Relaxed structures: I-43d Bi4Ge3O12(100) on Pnma Ba3GeO(010)

1 cell of Bi4Ge3O12(100) on 2 of Ba3GeO(010), with [001] along [101]; the film is strained by +2.5% and +1.4% in the plane and −0.7% along its normal. The learned potential PET-MAD placed the film on the substrate, for up to three pairs of terminations. DFT then relaxed up to 6 Å on each side of the interface, with the rest of the substrate held and the rest of the film rigid, and the same atoms of each slab alone.

The interface (60 Ba, 28 Bi, 41 Ge and 104 O atoms), relaxed in r2SCAN+rVV10:
233
Lattice="7.5074 7.5859 0 -7.5074 7.5859 0 0 0 60.48" pbc="T T F"
O -3.362 3.684 6.747
O -3.362 11.27 6.747
Ba -2.309 9.255 6.809
Ba 5.199 9.255 6.809
Ba -1.814 5.381 6.916
Ba -1.814 12.967 6.916
Ba 2.91 3.92 8.887
Ba 2.91 11.506 8.887
Ge -0.3 3.423 9.045
Ge -0.3 11.009 9.045
Ge -3.646 7.307 9.143
Ge 3.862 7.307 9.143
Ba -6.844 7.733 9.067
Ba 0.664 7.733 9.067
Ba -1.664 5.399 11.274
Ba -2.174 9.232 11.299
Ba 5.333 9.232 11.299
Ba -1.664 12.985 11.274
O -7.45 7.572 11.629
O 0.057 7.572 11.629
O 3.684 3.782 11.723
O 3.684 11.368 11.723
Ba 1.61 2.164 12.119
Ba -5.364 5.957 12.119
Ba 2.143 5.957 12.119
Ba 1.61 9.75 12.119
Ba -3.212 3.687 14.392
Ge 0.071 4.029 14.392
Ba -0.542 7.48 14.392
Ba 6.965 7.48 14.392
Ge -3.825 7.822 14.392
Ge 3.682 7.822 14.392
Ba -3.212 11.273 14.392
Ge 0.071 11.615 14.392
Ba 1.61 2.164 16.665
Ba -5.364 5.957 16.665
Ba 2.143 5.957 16.665
Ba 1.61 9.75 16.665
O 0 0 17.067
O -3.754 3.793 17.067
O 3.754 3.793 17.067
O 0 7.586 17.067
Ba -1.611 5.422 17.47
Ba -2.143 9.215 17.47
Ba 5.364 9.215 17.47
Ba -1.611 13.008 17.47
Ge -0.071 3.557 19.742
Ba 3.212 3.899 19.742
Ge -3.683 7.35 19.742
Ge 3.825 7.35 19.742
Ba -6.965 7.692 19.742
Ba 0.542 7.692 19.742
Ge -0.071 11.143 19.742
Ba 3.212 11.485 19.742
Ba -1.611 5.422 22.015
Ba -2.143 9.215 22.015
Ba 5.364 9.215 22.015
Ba -1.611 13.008 22.015
O 0 0 22.418
O -3.754 3.793 22.418
O 3.754 3.793 22.418
O 0 7.586 22.418
Ba 1.61 2.164 22.82
Ba -5.364 5.957 22.82
Ba 2.143 5.957 22.82
Ba 1.61 9.75 22.82
Ba -3.212 3.687 25.093
Ge 0.071 4.029 25.093
Ba -0.542 7.48 25.093
Ba 6.965 7.48 25.093
Ge -3.825 7.822 25.093
Ge 3.682 7.822 25.093
Ba -3.212 11.273 25.093
Ge 0.071 11.615 25.093
Ba 1.61 2.164 27.365
Ba -5.364 5.957 27.365
Ba 2.143 5.957 27.365
Ba 1.61 9.75 27.365
O 0.037 0.049 27.572
O -3.701 3.907 27.626
O 3.807 3.874 27.559
O -0.08 7.664 27.718
Ba -1.826 1.972 27.991
Ba -1.668 5.627 28.231
Ba -1.618 13.164 28.199
Ba -2.205 9.415 28.289
Ge 3.624 7.741 29.416
Ge -0.037 11.148 30.222
Ge -0.041 3.584 30.349
Ge -3.564 7.289 30.496
Ba 3.193 11.355 30.463
Ba 0.496 7.749 30.563
Ba -6.744 7.943 31.186
Ba 3.024 4.777 31.374
O 2.264 7.123 32.372
Ba 4.562 8.313 32.436
O 3.911 10.626 32.683
O -2.481 12.009 32.925
Ba -2.049 4.876 33.057
Ba -2.413 9.337 33.057
O 7.128 7.378 33.508
Ba 0.107 12.249 33.498
Ge 1.144 6.718 33.743
O 1.965 5.023 33.998
O -4.235 10.286 34.514
Bi 1.123 3.101 34.689
Bi 4.199 4.623 34.87
O 4.757 7.815 34.973
Ge 6.486 7.521 35.145
O -1.397 10.589 35.094
O -0.497 4.608 35.248
O 1.903 7.588 35.237
O 1.287 10.501 35.376
O -3.148 4.917 35.48
Bi 3.199 9.181 35.776
O -0.981 13.507 35.906
O -0.258 1.252 36.021
Ge -0.204 10.291 36.319
Bi 2.373 12.48 36.39
Ge -1.716 4.715 36.478
O 1.51 3.407 36.791
O -0.379 8.713 37.096
O -3.048 11.54 37.188
Bi 0.862 6.857 37.34
O -1.509 6.232 37.396
Bi -2.772 8.079 37.436
O -1.761 3.42 37.655
O -0.098 11.456 37.663
O -4.39 6.711 37.84
O 2.63 8.284 37.761
Ge 2.883 3.67 37.864
Bi -1.432 13.12 38.038
Bi -0.338 1.786 38.109
O 5.346 8.233 38.273
O 0.352 14.413 38.35
O 2.357 5.128 38.705
O -4.388 9.706 38.677
Ge -5.611 6.584 39.112
Ge 3.812 8.484 39.088
O 0.559 7.196 39.483
O -2.362 7.99 39.485
O 3.488 10.063 39.793
O 2.209 12.579 39.794
Bi -2.786 4.3 39.955
Bi 0.972 10.757 39.953
O -1.169 2.878 40.395
O 3.686 7.269 40.354
Ge -0.908 7.531 40.381
O -5.498 7.785 40.36
O -0.645 12.178 40.392
Bi 2.278 5.635 40.796
Bi -4.097 9.429 40.794
O 1.604 3.083 40.965
O 4.086 4.392 40.962
O -1.285 6.053 41.259
O -0.537 9.013 41.257
Ge 0.024 2.777 41.681
Ge -1.841 12.282 41.677
O -3.231 4.208 42.075
O 1.41 10.86 42.077
O -0.225 1.198 42.419
O 5.913 6.276 42.414
Bi -6.54 6.957 42.564
Bi 4.726 8.104 42.563
O -0.155 3.95 42.978
O 3.063 6.756 42.972
O -4.878 8.307 42.971
O -1.661 11.105 42.971
Ge 2.844 11.325 42.98
Bi -1.49 5.633 43.385
Bi -0.325 9.427 43.384
O 0.329 6.824 43.539
O -2.142 8.232 43.535
O -5.128 5.182 43.87
O 3.313 9.88 43.866
Ge 1.902 6.58 44.28
Ge -3.715 8.477 44.276
O -6.94 7.16 44.691
O 5.126 7.901 44.689
O 2.209 4.993 44.991
O -4.019 10.063 44.99
Bi 0.972 3.171 45.15
Bi -2.786 11.886 45.152
O -0.645 4.592 45.589
O -3.821 7.269 45.551
Ge 6.6 7.531 45.578
O 2.009 7.785 45.557
O -1.169 10.464 45.592
Bi -5.229 5.635 45.993
Bi 3.41 9.429 45.99
O -3.422 4.392 46.159
O 1.604 10.669 46.162
O -0.537 1.427 46.454
O -1.285 13.639 46.456
Ge -1.841 4.692 46.871
Ge 0.01 10.392 46.876
O 1.496 3.125 47.222
O -3.223 11.797 47.302
Bi 0.951 6.93 47.629
O -0.194 8.867 47.695
O -1.622 6.189 47.762
Bi -2.879 8.037 47.791
O 2.726 8.202 48.001
O -1.608 3.588 48.245
O -0.143 11.561 48.185
Ge 2.898 3.664 48.297
O -4.372 6.472 48.3
Bi -0.171 1.76 48.549
Bi -1.521 13.29 48.536
O 5.439 8.222 48.645
O 0.367 14.487 48.742
O 1.886 5.132 48.766
O -4.455 9.474 48.836
Ge 3.84 8.358 49.375
Ge -5.631 6.449 49.586
O 0.815 7.351 49.746
O -2.269 8.061 49.87
O 3.731 4.007 49.999
Bi 1.165 10.34 49.977
Bi -2.385 4.597 50.132
O 3.375 9.903 50.077
O 1.823 12.418 50.281
O 3.859 6.941 50.388
Ge -0.704 7.639 50.643
Bi 2.336 5.513 50.771
O -5.314 7.63 50.817
O -1.258 2.968 50.89
Bi -4.099 9.394 50.942
O 1.45 2.985 51.102
O -1.006 5.95 51.146
O -0.205 9.11 51.448
Ge 0.025 3.003 52.09
O -0.141 3.078 53.71

The strained slab of I-43d Bi4Ge3O12(100) alone (28 Bi, 21 Ge and 84 O atoms), relaxed in r2SCAN+rVV10:
133
Lattice="7.5074 7.5859 0 -7.5074 7.5859 0 0 0 34.56" pbc="T T F"
O 2.332 6.9 6.598
Ge 2.219 6.487 8.169
O 0.617 14.423 8.618
O 2.219 4.91 8.887
Bi -3.029 11.419 9.109
Bi 1.009 3.005 9.166
O 5.001 7.316 9.293
O 2.126 7.624 9.513
O -4.382 9.938 9.484
O -0.585 4.527 9.559
Ge 6.758 7.207 9.604
O -1.488 10.103 9.769
O -3.509 4.685 9.961
Bi 1.906 12.962 10.058
Bi 3.771 8.821 10.206
O -0.416 1.237 10.332
O 1.408 10.798 10.294
O -0.651 13.321 10.622
Ge -1.908 4.669 10.653
Ge -0.156 10.248 10.859
O 4.145 4.401 11.14
O 1.245 3.304 11.294
O -1.608 6.181 11.588
Bi 0.815 6.776 11.639
Bi -2.756 8.051 11.647
O -0.304 8.62 11.577
O -1.873 3.412 11.933
O -4.719 6.74 11.921
Ge 2.794 3.708 12.046
O 2.578 8.221 12.035
O 5.149 8.276 12.332
O -0.477 11.227 12.305
Bi -0.428 1.837 12.407
Bi -1.553 13.075 12.55
O -4.132 9.88 12.919
O 2.33 5.127 12.99
O 0.122 14.42 12.976
Ge -5.712 6.565 13.379
Ge 3.724 8.46 13.366
O -2.397 7.893 13.748
O 0.542 7.086 13.775
O 3.476 10.049 14.067
O 2.196 12.564 14.068
Bi -2.798 4.285 14.229
Bi 0.96 10.742 14.228
O 3.674 7.255 14.628
O -5.51 7.771 14.634
O -1.181 2.864 14.669
Ge -0.92 7.517 14.655
O -0.657 12.163 14.666
Bi 2.266 5.621 15.07
Bi -4.11 9.414 15.068
O 1.592 3.069 15.239
O 4.073 4.378 15.236
O -1.297 6.038 15.533
O -0.549 8.999 15.531
Ge 0.012 2.762 15.955
Ge -1.853 12.267 15.951
O -3.243 4.193 16.349
O 1.397 10.845 16.351
O -0.237 1.183 16.693
O 5.901 6.261 16.688
Bi -6.553 6.942 16.838
Bi 4.713 8.089 16.837
O 3.05 6.741 17.246
O -4.89 8.292 17.245
O -1.673 11.091 17.246
O -0.167 3.936 17.253
Ge 2.832 11.31 17.254
Bi -1.502 5.618 17.659
Bi -0.338 9.412 17.658
O 0.316 6.809 17.814
O -2.154 8.217 17.809
O 3.301 9.865 18.14
O 2.367 12.754 18.145
Ge 1.89 6.566 18.554
Ge -3.727 8.462 18.55
O -6.952 7.145 18.966
O 5.114 7.886 18.963
O 2.196 4.978 19.265
O -4.032 10.049 19.264
Bi 0.96 3.156 19.424
Bi -2.798 11.871 19.426
O -3.833 7.255 19.825
O 1.997 7.771 19.831
O -0.657 4.577 19.863
Ge 6.587 7.517 19.852
O -1.181 10.449 19.866
Bi -5.241 5.621 20.267
Bi 3.398 9.414 20.265
O -3.434 4.378 20.433
O 1.592 10.655 20.436
O -0.549 1.413 20.728
O -1.297 13.624 20.73
Ge -1.853 4.677 21.145
Ge -0.003 10.377 21.15
O 1.484 3.11 21.496
O -3.235 11.783 21.576
Bi 0.939 6.916 21.903
O -1.634 6.174 22.036
O -0.206 8.852 21.969
Bi -2.891 8.023 22.065
O 2.714 8.187 22.275
O -1.62 3.574 22.519
O -0.155 11.546 22.459
Ge 2.886 3.649 22.571
O -4.384 6.458 22.574
Bi -0.184 1.745 22.823
Bi -1.533 13.275 22.81
O 5.426 8.207 22.919
O 1.874 5.117 23.04
O 0.355 14.473 23.016
O -4.467 9.459 23.11
Ge 3.828 8.344 23.649
Ge -5.643 6.434 23.86
O 0.803 7.336 24.02
O -2.281 8.046 24.144
O 3.719 3.992 24.273
Bi 1.152 10.325 24.251
Bi -2.397 4.582 24.406
O 3.363 9.888 24.351
O 1.811 12.404 24.555
O 3.846 6.926 24.662
Ge -0.716 7.624 24.917
Bi 2.324 5.499 25.045
O -5.326 7.615 25.091
O -1.27 2.954 25.164
Bi -4.111 9.379 25.216
O 1.438 2.97 25.376
O -1.019 5.935 25.42
O -0.217 9.095 25.722
Ge 0.013 2.988 26.364
O -0.153 3.064 27.984
